Relaxed surfaces of ZnRu5Si4 (R-3m)

Miller indices refer to the conventional cell with roughly a = 4.1 Å, c = 25.4 Å. A slab's termination, or an adsorbate's site, needn't be the most stable one. Unless it was free, the lattice is the bulk crystal's, which may come from another functional.

A (11-20) slab (25 Ru, 20 Si and 5 Zn atoms), relaxed in r2SCAN:
50
Lattice="7.1418 0 0 2.3806 8.4764 0 0 0 22.6666" pbc="T T F"
Zn 0 0 6.927
Si 2.386 3.413 7.242
Si 7.136 5.063 7.242
Ru 2.426 0.957 7.254
Si 4.794 1.641 7.268
Ru 7.154 2.614 7.291
Ru 4.761 4.238 7.259
Ru 2.368 5.862 7.291
Si 4.729 6.835 7.268
Ru 7.096 7.52 7.254
Si 1.189 1.644 9.229
Si 8.333 6.833 9.229
Zn 3.571 0 9.279
Ru 5.951 0.918 9.296
Ru 3.571 2.635 9.321
Si 5.947 3.403 9.251
Ru 1.19 4.238 9.318
Si 3.575 5.073 9.251
Ru 5.951 5.842 9.321
Ru 3.571 7.559 9.296
Zn 0 0 11.333
Ru 2.377 0.962 11.333
Si 4.782 1.629 11.333
Ru 7.134 2.628 11.333
Si 2.383 3.417 11.333
Ru 4.761 4.238 11.333
Si 7.14 5.06 11.333
Ru 2.388 5.849 11.333
Si 4.74 6.848 11.333
Ru 7.145 7.514 11.333
Ru 3.571 2.635 13.346
Ru 1.19 4.238 13.348
Ru 5.951 5.842 13.346
Zn 3.571 0 13.388
Ru 5.951 0.918 13.371
Si 1.189 1.644 13.437
Si 5.947 3.403 13.415
Si 3.575 5.073 13.415
Si 8.333 6.833 13.437
Ru 3.571 7.559 13.371
Ru 2.426 0.957 15.413
Si 4.794 1.641 15.399
Ru 7.154 2.614 15.375
Si 2.386 3.413 15.425
Ru 4.761 4.238 15.407
Si 7.136 5.063 15.425
Ru 2.368 5.862 15.375
Si 4.729 6.835 15.399
Ru 7.096 7.52 15.413
Zn 0 0 15.74

A (1 0 -1 10) slab (25 Ru, 20 Si and 5 Zn atoms), relaxed in r2SCAN:
50
Lattice="4.1233 0 0 0 14.6126 0 0 0 22.8771" pbc="T T F"
Zn 2.062 8.845 7.02
Si 2.062 0.098 7.286
Ru 0 1.547 7.336
Si 2.062 2.998 7.307
Si 2.062 5.968 7.334
Ru 0 13.307 7.304
Ru 0 4.452 7.364
Ru 0 7.322 7.415
Ru 0 10.355 7.37
Si 2.062 11.729 7.412
Ru 2.062 1.601 9.322
Si 0 3.005 9.304
Si 0 5.926 9.344
Si 0 8.883 9.291
Si 0 0.047 9.354
Ru 2.062 4.452 9.373
Zn 0 11.781 9.402
Ru 2.062 13.286 9.35
Ru 2.062 7.339 9.468
Ru 2.062 10.235 9.511
Ru 0 1.598 11.324
Ru 0 4.52 11.323
Zn 2.062 0.069 11.439
Si 2.062 5.93 11.401
Ru 0 7.375 11.439
Si 2.062 11.789 11.399
Si 2.062 2.962 11.478
Si 2.062 8.821 11.476
Ru 0 10.231 11.555
Ru 0 13.153 11.553
Ru 2.062 4.515 13.366
Ru 2.062 7.412 13.409
Si 0 0.091 13.523
Ru 2.062 1.465 13.527
Zn 0 2.97 13.476
Si 0 8.825 13.533
Ru 2.062 10.299 13.504
Si 0 5.868 13.586
Si 0 11.746 13.573
Ru 2.062 13.15 13.556
Si 2.062 3.022 15.465
Ru 0 4.396 15.507
Ru 0 7.428 15.462
Si 2.062 8.783 15.543
Ru 0 10.299 15.513
Ru 0 13.204 15.541
Si 2.062 0.04 15.591
Ru 0 1.444 15.573
Si 2.062 11.753 15.57
Zn 2.062 5.906 15.857

A (01-15) slab (20 Ru, 16 Si and 4 Zn atoms), relaxed in r2SCAN with the first 15 atoms held:
40
Lattice="4.1233 0 0 2.0616 10.3571 0 0 0 26.0997" pbc="T T F"
Ru 2.062 4.093 11.538
Ru 4.123 6.157 11.533
Ru 2.062 0.108 11.649
Ru 4.123 2.101 11.594
Ru 2.062 8.401 11.654
Si 2.062 2.096 13.045
Si 4.123 8.285 13.027
Si 4.123 0.053 13.065
Si 4.123 4.222 13.083
Zn 2.062 6.253 13.055
Ru 2.062 0.049 14.516
Ru 4.123 2.041 14.461
Ru 2.062 4.105 14.456
Ru 4.123 6.349 14.577
Ru 2.062 8.414 14.572
Zn 4.124 0.125 7.192
Si 4.123 4.138 7.54
Si 4.123 8.335 7.537
Ru 2.061 8.302 8.636
Ru 2.062 0.075 8.742
Ru 2.061 4.216 8.725
Ru 4.123 6.206 8.655
Ru 4.122 2.122 8.769
Si 2.061 2.158 10.016
Si 2.062 6.284 10.002
Si 2.062 10.298 10.09
Si 4.123 4.145 10.164
Zn 4.123 8.319 10.17
Zn 4.124 4.177 15.94
Si 4.123 8.386 15.954
Si 2.063 10.337 16.05
Si 2.059 2.246 16.078
Si 2.062 6.221 16.124
Ru 2.064 0.065 17.302
Ru 4.12 2.029 17.324
Ru 4.123 6.31 17.431
Ru 2.061 8.322 17.412
Ru 2.063 4.203 17.478
Si 4.124 4.163 18.547
Si 4.123 8.372 18.567

A (1 0 -1 13) slab (30 Ru, 24 Si and 6 Zn atoms), relaxed in r2SCAN with the first 23 atoms held:
60
Lattice="4.1233 0 0 -2.0616 17.6434 0 0 0 24.4494" pbc="T T F"
Si 0 9.142 10.341
Ru 2.062 7.765 10.377
Zn 0 6.264 10.641
Si 0 3.385 10.941
Ru 2.062 4.762 10.905
Ru 2.062 1.864 11.241
Si 0 0.45 11.343
Ru 0 16.651 11.499
Si 2.062 15.208 11.655
Ru 0 13.795 11.757
Ru 0 10.897 12.093
Si 2.062 12.274 12.056
Zn 2.062 9.395 12.357
Ru 0 7.894 12.621
Si 2.062 6.516 12.657
Ru 0 4.995 12.956
Si 2.062 3.582 13.058
Ru 0 2.14 13.214
Si 2.062 0.697 13.371
Ru 2.062 16.927 13.473
Ru 2.062 14.029 13.808
Si 0 15.406 13.772
Zn 0 12.527 14.072
Zn 0 0.008 7.198
Ru 0 16.118 7.55
Si 2.062 14.743 7.597
Ru 0 13.278 7.818
Si 2.062 11.802 7.934
Ru 0 10.383 8.127
Si 2.062 8.945 8.208
Ru 0 7.545 8.377
Zn 2.062 3.066 8.58
Si 2.062 5.98 8.66
Ru 0 4.599 8.807
Ru 0 1.588 9.223
Si 2.062 0.218 9.26
Si 0 14.94 9.626
Ru 2.062 16.338 9.564
Ru 2.062 13.471 9.818
Si 0 12.046 9.914
Ru 2.062 10.649 10.089
Ru 2.062 11.033 14.279
Si 0 9.673 14.422
Ru 2.062 8.136 14.622
Si 0 6.754 14.803
Ru 2.062 5.307 14.903
Si 0 3.851 15.081
Ru 2.062 2.42 15.156
Si 0 0.966 15.461
Ru 0 17.22 15.477
Ru 0 14.193 15.909
Si 2.062 12.808 16.029
Zn 2.062 15.738 16.041
Ru 0 11.261 16.319
Si 2.062 9.869 16.483
Ru 0 8.426 16.592
Si 2.062 6.991 16.775
Ru 0 5.538 16.888
Ru 0 2.736 17.136
Si 2.062 4 17.079

A (11-23) slab (30 Ru, 24 Si and 6 Zn atoms), relaxed in r2SCAN with the first 22 atoms held:
60
Lattice="7.1418 0 0 -1.1903 8.7235 0 0 0 26.2143" pbc="T T F"
Ru 3.571 6.823 10.991
Zn 5.951 7.749 11.216
Ru 1.19 8.675 11.442
Si 4.761 0.625 11.606
Ru 0 1.59 11.84
Si 2.381 2.337 12.022
Ru 4.761 3.144 12.218
Si 0 3.95 12.414
Ru 2.381 4.697 12.596
Si 4.761 5.662 12.831
Ru 0 6.336 12.995
Zn 2.381 7.262 13.22
Ru 4.761 8.188 13.445
Si 1.19 0.138 13.609
Ru 3.571 1.103 13.844
Si 5.951 1.85 14.025
Ru 1.19 2.656 14.221
Si 3.571 3.463 14.418
Ru 5.951 4.21 14.599
Si 1.19 5.175 14.834
Ru 3.571 5.849 14.998
Zn 5.951 6.775 15.223
Zn 0.104 0.106 7.147
Ru 2.463 1.111 7.476
Si 4.786 1.743 7.76
Ru -0.041 2.561 7.902
Si 2.363 3.36 8.051
Ru 4.739 4.167 8.289
Si -0.022 4.932 8.407
Ru 2.32 5.661 8.675
Si 4.742 6.592 8.898
Ru -0.079 7.328 8.949
Zn 2.385 8.18 8.98
Ru 5.929 0.385 9.44
Si 1.213 1.115 9.549
Ru 3.602 2.041 9.907
Si 5.947 2.827 10.006
Ru 1.204 3.58 10.248
Si 3.557 4.429 10.402
Ru 5.988 5.178 10.634
Si 1.181 6.162 10.789
Ru 1.204 7.678 15.417
Si 3.592 8.356 15.653
Ru -0.017 0.62 15.793
Si 2.388 1.352 16.032
Ru 4.745 2.194 16.176
Si -0.003 2.965 16.425
Ru 2.352 3.742 16.537
Si 4.75 4.751 16.933
Ru 0.014 5.415 17.021
Ru 4.812 7.219 17.45
Zn 2.374 6.312 17.461
Si 0.025 7.89 17.519
Ru 3.619 0.12 17.758
Si 5.948 0.906 18.002
Ru 1.183 1.611 18.152
Si 3.543 2.417 18.345
Ru 5.936 3.266 18.502
Si 1.163 4.035 18.647
Ru 3.482 4.636 18.971

A (1 0 -1 13) slab (30 Ru, 24 Si and 6 Zn atoms), relaxed in r2SCAN with the first 24 atoms held:
60
Lattice="4.1233 0 0 -2.0616 17.6434 0 0 0 24.4143" pbc="T T F"
Si 0 1.09 10.342
Ru 2.062 2.467 10.306
Ru 0 17.212 10.641
Si 2.062 15.799 10.743
Ru 0 14.357 10.899
Si 2.062 12.914 11.056
Ru 0 11.501 11.158
Ru 0 8.603 11.493
Si 2.062 9.98 11.457
Zn 2.062 7.101 11.757
Ru 0 5.599 12.021
Si 2.062 4.222 12.058
Ru 0 2.701 12.357
Si 2.062 1.288 12.459
Ru 2.062 17.488 12.615
Si 0 16.046 12.771
Ru 2.062 14.632 12.873
Ru 2.062 11.734 13.209
Si 0 13.111 13.172
Zn 0 10.233 13.473
Ru 2.062 8.731 13.737
Si 0 7.354 13.773
Ru 2.062 5.833 14.072
Si 0 4.419 14.174
Ru 0 10.874 7.276
Si 2.062 9.614 7.373
Ru 0 8.066 7.538
Si 2.062 6.632 7.648
Ru 0 5.225 7.791
Zn 2.062 0.766 8.067
Si 2.062 3.681 8.084
Ru 0 2.3 8.211
Ru 2.062 16.95 8.64
Si 0 15.606 8.71
Ru 2.062 14.067 8.922
Si 0 12.609 8.969
Si 0 9.758 9.344
Ru 2.062 11.21 9.273
Ru 2.062 8.351 9.475
Si 0 6.82 9.693
Ru 2.062 5.463 9.837
Zn 0 3.976 10.049
Ru 2.062 2.992 14.29
Si 0 1.54 14.503
Ru 2.062 0.118 14.561
Ru 0 14.868 14.87
Si 2.062 16.268 14.906
Zn 2.062 13.301 15.26
Ru 0 11.885 15.408
Si 2.062 10.465 15.5
Ru 0 8.966 15.733
Si 2.062 7.542 15.909
Ru 0 6.125 16
Si 2.062 4.677 16.213
Ru 0 3.243 16.287
Si 2.062 1.757 16.514
Ru 0 0.405 16.597
Si 0 13.755 17.008
Ru 2.062 15.08 16.979
Zn 0 16.619 17.198

A (01-18) slab (25 Ru, 20 Si and 5 Zn atoms), relaxed in r2SCAN:
50
Lattice="4.1233 0 0 0 12.7485 0 0 0 26.7399" pbc="T T F"
Si 0 0.655 7.554
Ru 2.062 9.373 7.879
Ru 0 11.116 8.322
Zn 2.062 6.89 8.44
Si 0 4.729 8.45
Ru 2.062 0.408 8.672
Ru 0 2.424 9.094
Si 0 8.805 9.127
Ru 2.062 4.526 9.513
Si 2.062 10.92 9.615
Ru 0 6.612 10.043
Si 0 0.082 10.096
Si 2.062 2.19 10.383
Ru 2.062 8.568 10.626
Zn 0 4.163 11.018
Ru 0 10.534 11.075
Si 2.062 6.152 11.37
Ru 2.062 12.474 11.445
Ru 0 1.746 11.876
Si 0 8.208 11.967
Si 2.062 10.19 12.439
Ru 2.062 3.914 12.49
Ru 0 5.941 12.91
Si 0 12.279 12.965
Zn 2.062 1.492 13.37
Ru 2.062 7.866 13.37
Si 0 3.454 13.775
Ru 0 9.791 13.83
Ru 2.062 11.819 14.25
Si 2.062 5.543 14.301
Si 0 7.525 14.773
Ru 0 1.238 14.863
Ru 2.062 3.259 15.295
Si 2.062 9.58 15.37
Ru 0 5.199 15.665
Zn 0 11.569 15.722
Ru 2.062 7.165 16.114
Si 2.062 0.794 16.357
Si 0 2.902 16.643
Ru 0 9.121 16.697
Si 2.062 4.812 17.125
Ru 2.062 11.206 17.227
Ru 0 0.56 17.646
Si 0 6.927 17.613
Ru 2.062 2.577 18.068
Zn 2.062 8.843 18.3
Si 0 11.004 18.29
Ru 0 4.617 18.418
Ru 2.062 6.36 18.861
Si 0 2.329 19.186

A (1 1 -2 18) slab (45 Ru, 36 Si and 9 Zn atoms), relaxed in r2SCAN:
90
Lattice="7.1418 0 0 2.3806 14.9955 0 0 0 25.1125" pbc="T T F"
Si 7.418 11.352 7.433
Ru 7.162 6.793 7.64
Zn 1.23 4.532 7.749
Ru 8.473 9.226 7.847
Si 7.381 1.687 7.94
Ru 2.475 11.983 8.077
Si 2.378 7.026 8.247
Ru 3.657 14.512 8.229
Si 3.586 9.855 8.412
Ru 2.426 2.33 8.465
Zn 4.903 2.809 8.584
Ru 3.604 5.019 8.737
Si 4.794 12.408 8.669
Si 3.508 0.18 8.927
Ru 4.692 7.684 8.871
Ru 5.954 10.283 8.998
Ru 7.084 12.955 9.163
Si 5.939 5.466 9.256
Ru 5.894 0.598 9.418
Si 7.126 8.121 9.54
Ru 7.114 3.38 9.751
Si 8.381 10.724 9.763
Si 2.351 13.506 9.979
Ru 1.201 5.945 10.112
Zn 1.182 1.075 10.265
Si 2.391 3.725 10.407
Ru 2.387 8.571 10.359
Ru 3.632 11.127 10.474
Si 3.573 6.39 10.702
Ru 4.773 13.828 10.714
Si 4.753 9.015 10.916
Ru 3.566 1.623 11.049
Si 5.974 11.732 11.103
Ru 4.797 4.225 11.283
Ru 5.932 6.855 11.309
Zn 7.135 14.374 11.398
Si 5.942 1.983 11.453
Ru 7.094 9.48 11.529
Ru 8.318 12.135 11.711
Si 7.123 4.718 11.875
Si 1.18 7.341 12.079
Ru 9.49 14.915 12.147
Ru 1.109 2.622 12.341
Si 2.382 10.048 12.389
Ru 2.381 5.176 12.556
Zn 3.571 12.674 12.556
Si 2.379 0.304 12.723
Ru 3.652 7.729 12.771
Si 3.581 3.011 13.034
Ru 4.793 10.432 12.966
Si 4.78 5.634 13.237
Ru 5.966 13.212 13.401
Ru 4.809 0.872 13.584
Si 5.961 8.369 13.659
Zn 7.148 10.973 13.714
Ru 5.971 3.497 13.803
Ru 7.106 6.127 13.83
Si 8.31 13.615 14.009
Ru 8.337 8.728 14.064
Si 7.15 1.337 14.196
Si 1.188 3.962 14.411
Ru 2.369 11.52 14.398
Ru 3.51 14.221 14.638
Si 2.37 6.627 14.706
Ru 2.375 1.781 14.754
Zn 3.579 9.276 14.847
Ru 3.56 4.407 15
Si 4.79 11.841 15.134
Si 5.903 14.623 15.35
Ru 4.789 6.971 15.362
Si 4.777 2.231 15.572
Ru 6.009 9.754 15.694
Si 5.963 4.886 15.856
Ru 7.199 12.392 15.95
Ru 5.949 0.069 16.115
Ru 7.211 2.667 16.241
Si 8.395 10.171 16.185
Ru 1.157 5.333 16.375
Si 2.348 12.939 16.443
Zn 7 7.543 16.529
Ru 2.335 8.022 16.647
Si 1.175 0.497 16.7
Si 2.383 3.326 16.865
Ru 3.485 10.835 16.883
Ru 4.667 13.364 17.036
Si 4.522 8.665 17.172
Ru 3.43 1.126 17.266
Zn 3.531 5.82 17.364
Ru 4.741 3.558 17.472
Si 6.866 13.995 17.68

A (1 0 -1 16) slab (40 Ru, 32 Si and 8 Zn atoms), relaxed in r2SCAN with the first 31 atoms held:
80
Lattice="4.1233 0 0 0 20.8459 0 0 0 27.1014" pbc="T T F"
Si 2.062 2.473 11.454
Ru 2.062 12.846 11.566
Ru 0 1.073 11.672
Si 0 11.477 11.716
Ru 2.062 9.986 12.139
Si 2.062 20.428 12.095
Ru 0 19.058 12.245
Si 0 8.586 12.357
Ru 2.062 7.161 12.631
Zn 2.062 17.584 12.631
Si 0 5.736 12.906
Ru 0 16.109 13.018
Ru 2.062 4.336 13.124
Si 2.062 14.739 13.168
Si 0 2.844 13.547
Ru 0 13.248 13.591
Ru 2.062 1.475 13.697
Si 2.062 11.848 13.809
Zn 0 0 14.083
Ru 0 10.423 14.083
Si 2.062 8.998 14.358
Ru 2.062 19.371 14.47
Ru 0 7.598 14.576
Si 0 18.001 14.62
Si 2.062 6.107 14.999
Ru 2.062 16.51 15.043
Ru 0 4.737 15.149
Si 0 15.11 15.261
Zn 2.062 3.262 15.535
Ru 2.062 13.685 15.535
Si 0 12.26 15.81
Ru 0 3.057 7.362
Si 2.062 1.768 7.501
Ru 0 0.232 7.792
Si 2.062 19.632 8.029
Ru 0 18.219 8.325
Si 2.062 16.779 8.559
Ru 2.062 6.199 8.75
Ru 0 15.41 8.838
Si 0 4.918 8.904
Si 2.062 13.886 9.25
Ru 2.062 3.442 9.306
Si 0 2.04 9.462
Zn 2.062 10.973 9.477
Ru 0 12.526 9.483
Ru 2.062 0.597 9.761
Si 0 20.02 9.97
Ru 0 9.557 10.166
Si 2.062 8.149 10.258
Ru 2.062 18.649 10.269
Si 0 17.147 10.591
Ru 0 6.745 10.682
Ru 2.062 15.795 10.848
Si 2.062 5.347 10.925
Ru 0 3.908 11.22
Zn 0 14.332 11.187
Ru 0 1.795 15.863
Ru 2.062 10.867 16.021
Si 2.062 0.445 16.121
Ru 0 19.792 16.449
Si 0 9.366 16.454
Ru 2.062 8.003 16.569
Si 2.062 18.417 16.74
Ru 0 16.995 16.947
Ru 2.062 5.073 17.229
Si 2.062 15.556 17.258
Zn 0 6.618 17.358
Ru 0 14.165 17.438
Si 0 3.706 17.471
Si 2.062 12.69 17.848
Ru 2.062 2.179 17.881
Ru 0 11.326 18.011
Si 0 0.806 18.162
Zn 2.062 9.715 18.444
Ru 2.062 20.212 18.39
Si 0 18.819 18.696
Ru 2.062 17.363 18.925
Si 0 15.934 19.264
Ru 2.062 14.559 19.426
Zn 0 13.121 19.912

A (0 2 -2 13) slab (40 Ru, 32 Si and 8 Zn atoms), relaxed in r2SCAN with the first 35 atoms held:
80
Lattice="4.1233 0 0 2.0616 22.9529 0 0 0 26.5284" pbc="T T F"
Ru 2.062 10.459 11.088
Si 4.123 22.904 11.166
Ru 4.123 12.442 11.286
Si 4.123 1.98 11.406
Ru 2.062 14.425 11.485
Si 2.062 4.083 11.715
Ru 4.123 16.473 11.743
Zn 4.123 6.102 11.945
Ru 2.062 18.683 12.148
Si 2.062 8.12 12.176
Ru 4.123 20.731 12.406
Si 4.123 10.224 12.485
Ru 2.062 22.715 12.605
Si 2.062 12.252 12.725
Ru 2.062 1.745 12.803
Si 4.123 14.356 13.033
Ru 4.123 3.793 13.061
Zn 2.062 16.374 13.264
Ru 2.062 6.003 13.467
Si 4.123 18.393 13.495
Ru 4.123 8.051 13.725
Si 2.062 20.497 13.804
Ru 2.062 10.034 13.924
Si 4.123 22.525 14.044
Ru 4.123 12.018 14.122
Si 4.123 1.676 14.352
Ru 2.062 14.066 14.38
Zn 2.062 3.694 14.583
Si 4.123 5.713 14.814
Ru 4.123 16.276 14.786
Ru 2.062 18.324 15.044
Si 2.062 7.816 15.122
Ru 4.123 20.307 15.242
Si 4.123 9.845 15.362
Ru 2.062 22.29 15.441
Si 4.123 14.948 7.53
Zn 2.062 21.297 7.985
Si 4.123 19.137 8.063
Ru 2.062 10.939 8.281
Ru 4.123 12.742 8.51
Ru 2.062 14.802 8.666
Si 4.123 2.251 8.86
Ru 4.123 16.855 8.898
Zn 2.062 8.535 9.149
Ru 2.062 18.924 9.136
Si 4.123 6.389 9.379
Ru 4.123 21.078 9.512
Si 4.123 10.52 9.578
Ru 4.123 0.098 9.838
Si 2.062 12.678 9.823
Ru 2.062 2.216 10.059
Si 4.123 14.643 10.113
Si 2.062 16.734 10.214
Ru 4.123 4.175 10.255
Ru 2.062 6.318 10.472
Zn 4.123 18.788 10.661
Ru 4.123 8.448 10.791
Si 2.062 20.723 10.829
Ru 2.062 1.347 15.742
Si 2.062 12.038 15.762
Zn 4.123 13.956 15.866
Ru 4.123 3.49 16.061
Ru 2.062 5.62 16.268
Si 2.062 15.987 16.319
Si 4.123 18.11 16.412
Ru 4.123 7.613 16.493
Ru 2.062 9.723 16.673
Si 2.062 20.066 16.708
Si 4.123 22.227 16.95
Ru 4.123 11.646 16.973
Si 2.062 3.396 17.148
Zn 4.123 1.264 17.378
Ru 2.062 13.805 17.394
Ru 4.123 15.892 17.622
Si 2.062 7.527 17.657
Ru 2.062 17.934 17.861
Ru 4.123 20.003 18.016
Ru 2.062 21.811 18.244
Si 4.123 13.615 18.446
Si 4.123 17.802 18.997

A (1 1 -2 15) slab (40 Ru, 32 Si and 8 Zn atoms), relaxed in r2SCAN with the first 31 atoms held:
80
Lattice="7.1418 0 0 -1.1903 13.3458 0 0 0 24.8819" pbc="T T F"
Ru 1.19 7.667 10.545
Ru 2.381 10.274 10.47
Ru 0 5.003 10.551
Zn 1.19 2.805 11.125
Si 2.381 5.444 11.087
Si 3.571 8.155 11.138
Si 4.761 10.802 11.111
Si 0 0.167 11.162
Ru 2.381 0.608 11.698
Ru 0 11.29 11.705
Ru 5.951 8.682 11.779
Ru 3.571 3.411 11.861
Ru 4.761 6.074 11.854
Zn 4.761 1.213 12.434
Si 5.951 3.851 12.396
Si 0 6.562 12.448
Si 1.19 9.209 12.421
Si 2.381 11.92 12.472
Ru 3.571 9.697 13.014
Ru 4.761 12.361 13.007
Ru 2.381 7.09 13.089
Ru 0 1.818 13.17
Ru 1.19 4.482 13.164
Si 2.381 2.259 13.706
Si 4.761 7.617 13.73
Zn 0 12.966 13.744
Si 3.571 4.97 13.757
Si 5.951 10.328 13.781
Ru 0 8.105 14.324
Ru 1.19 10.769 14.317
Ru 5.951 5.497 14.398
Si 0.258 12.822 7.447
Si 3.808 4.815 7.542
Ru 3.67 0.154 8.013
Ru 4.842 2.657 7.961
Ru 6.025 5.483 7.957
Ru 0.069 8.195 8.036
Ru 1.286 10.744 7.972
Zn 1.35 6.005 8.12
Si 3.562 11.368 8.516
Si 5.992 0.616 8.596
Si -0.057 3.403 8.589
Si 2.372 8.578 8.598
Ru 1.145 1.182 9.067
Ru 2.329 3.843 9.099
Ru 5.93 11.876 9.133
Ru 3.586 6.597 9.228
Ru 4.728 9.244 9.246
Si 5.968 7.05 9.728
Si 3.539 1.807 9.799
Si -0.009 9.764 9.78
Si 1.225 12.39 9.796
Zn 4.767 4.381 9.863
Ru 5.958 2.201 10.49
Ru 3.598 12.843 10.476
Ru 3.565 0.228 14.376
Ru 4.737 2.931 14.394
Zn 3.569 11.394 15.009
Si 5.989 0.605 15.068
Si -0.037 3.373 15.063
Si 1.219 6.005 15.078
Si 2.329 8.732 15.129
Ru 4.759 9.182 15.628
Ru 2.399 3.883 15.726
Ru 3.622 6.518 15.658
Ru 1.229 1.235 15.8
Ru 6.009 11.9 15.786
Si 3.526 1.808 16.274
Si 5.934 7.172 16.271
Si 1.246 12.399 16.273
Si 4.781 4.404 16.364
Zn -0.13 9.739 16.766
Ru 5.849 2.268 16.855
Ru -0.068 5.014 16.882
Ru 1.116 7.524 16.862
Ru 2.337 10.314 16.94
Ru 3.494 13.116 16.909
Si 0.937 2.937 17.424
Si 4.532 10.978 17.363
Zn 3.463 8.13 17.672
